Relaxed structures from a DFT study of CO2 adsorbed on α-cristobalite SiO2(101) with 2.4 OSiMe3 and 2.4 OH per nm²

They can include metastable forms and reference structures, such as a clean host or a free molecule. Learned potentials proposed many of the starting structures, and made any amorphous part.

A slab (C13H48O66Si36), relaxed in r2SCAN+rVV10 with the first 40 atoms held:
163
Lattice="12.8567 0 0 -2.0524 12.6918 0 0 0 29" pbc="T T F"
H 7.08 2.814 5
H 3.353 5.987 5
H -0.375 9.16 5
H 8.755 12.333 5
H 1.73 0.184 5.474
H 10.859 3.357 5.474
H 7.132 6.53 5.474
H 3.405 9.703 5.474
O 5.86 1.102 6.332
O 2.133 4.275 6.332
O 11.262 7.448 6.332
O 7.535 10.621 6.332
Si 6.589 2.542 6.355
Si 2.862 5.715 6.355
Si -0.866 8.888 6.355
Si 8.264 12.061 6.355
Si 2.254 0.294 6.843
O 9.267 0.518 6.773
Si 11.383 3.467 6.843
O 5.539 3.691 6.773
Si 7.656 6.64 6.843
O 1.812 6.864 6.773
Si 3.929 9.813 6.843
O 10.941 10.037 6.773
O 0 2.816 6.898
O 9.129 5.989 6.898
O 5.402 9.162 6.898
O 1.675 12.335 6.898
Si 5.232 0.017 7.345
O 2.383 1.84 7.29
Si 1.505 3.19 7.345
O 11.512 5.013 7.29
Si 10.634 6.363 7.345
O 7.785 8.186 7.29
Si 6.907 9.536 7.345
O 4.058 11.358 7.29
O 7.806 2.577 7.414
O 4.078 5.75 7.414
O 0.351 8.923 7.414
O 9.48 12.096 7.414
Si 9.104 1.724 7.832
Si 5.377 4.891 7.848
Si 1.648 8.067 7.835
O 10.411 2.671 7.866
O 6.681 5.846 7.866
O 2.955 9.016 7.866
Si 10.779 11.234 7.855
O -0.774 12.191 7.865
O 5.268 0.625 8.841
O 1.534 3.803 8.848
O 10.685 7.004 8.827
O 6.921 10.161 8.846
O 8.874 1.133 9.308
O 5.192 4.294 9.337
O 1.426 7.449 9.304
O 10.598 10.633 9.344
O 9.619 5.059 10.194
O 5.854 8.246 10.25
Si 4.852 0.202 10.345
O 0.535 1.87 10.295
Si 10.258 6.542 10.312
Si 6.505 9.722 10.346
O 2.137 11.422 10.298
Si 1.139 3.366 10.354
O 11.118 0.596 10.595
O 3.642 6.885 10.644
Si 9.62 1.168 10.733
O 7.387 3.765 10.737
Si 2.151 7.494 10.742
Si 5.883 4.341 10.799
O -0.097 10.096 10.8
Si -1.608 10.662 10.829
O 3.772 1.26 10.909
O 9.143 7.549 10.899
O 0.02 4.363 10.967
O 5.412 10.725 10.993
O 6.151 0.264 11.3
Si 12.561 0.88 11.274
O 9.7 2.674 11.331
O 2.422 3.453 11.331
Si 8.89 4.07 11.25
O 11.536 6.58 11.293
Si 5.1 7.225 11.253
O 2.253 9.007 11.298
O 7.786 9.748 11.324
Si 1.409 10.392 11.32
O 5.954 5.859 11.366
O -1.563 12.172 11.41
O 8.774 0.232 11.724
O 1.286 6.583 11.745
O 5.009 3.439 11.808
O 10.361 9.727 11.803
Si 3.657 2.556 11.861
Si -0.075 5.717 11.851
Si 9.01 8.844 11.866
Si 5.342 12.093 11.863
O 8.944 4.703 12.743
O 12.406 1.514 12.759
H 11.976 2.372 12.827
O 5.014 7.828 12.759
O 1.472 10.933 12.835
H 8.512 5.55 12.889
H 4.614 8.697 12.866
H 0.741 11.438 13.232
O 3.416 2.093 13.378
O -0.278 5.368 13.41
O 8.732 8.332 13.357
O 5.167 11.799 13.437
H 7.948 2.226 13.476
H 0.197 8.487 13.508
H 11.343 8.189 13.828
H 6.255 1.974 13.903
H 10.082 0.143 14.12
C -0.511 8.106 14.25
C 7.281 1.86 14.259
H 6.419 9.93 14.311
H 2.377 6.537 14.42
H 0.931 3.535 14.524
H 6.9 6.072 14.465
O -0.114 12.331 14.527
Si 7.674 0.096 14.71
Si -0.07 6.365 14.734
H 0.625 1.853 14.937
Si 3.022 2.318 14.939
Si 8.106 8.184 14.882
C 7.453 12.645 15.029
H 7.418 2.52 15.12
H 8.518 5.705 15.093
H 5.674 8.536 15.084
H -0.46 8.777 15.11
C 6.55 9.187 15.097
C 1.241 2.719 15.178
H 4.23 4.447 15.157
C 7.676 6.394 15.168
C 1.716 6.341 15.268
H 7.747 11.669 15.417
C 0.678 12.413 15.446
H 5.203 3.101 15.746
C 4.194 3.513 15.722
H 2.009 5.393 15.718
H 1.714 10.602 15.691
H 9.804 0.705 15.765
O 3.346 0.863 15.76
H 10.64 5.689 15.758
H 9.73 9.788 15.829
H 1.892 7.126 16.01
C 11.688 5.673 16.065
H 10.274 8.132 16.105
C 9.397 8.779 16.087
H 6.567 9.713 16.054
H 3.591 12.587 16.087
H 1.056 3.019 16.213
H 7.253 6.286 16.171
C 4.625 12.252 16.185
H 11.953 4.634 16.273
C 1.073 11.247 16.298
H 4.627 11.166 16.296
H 0.181 10.676 16.552
H 3.897 3.749 16.746
H 11.776 6.236 16.998
H 8.98 8.809 17.097
H 5.029 12.687 17.104
H 1.611 11.551 17.191
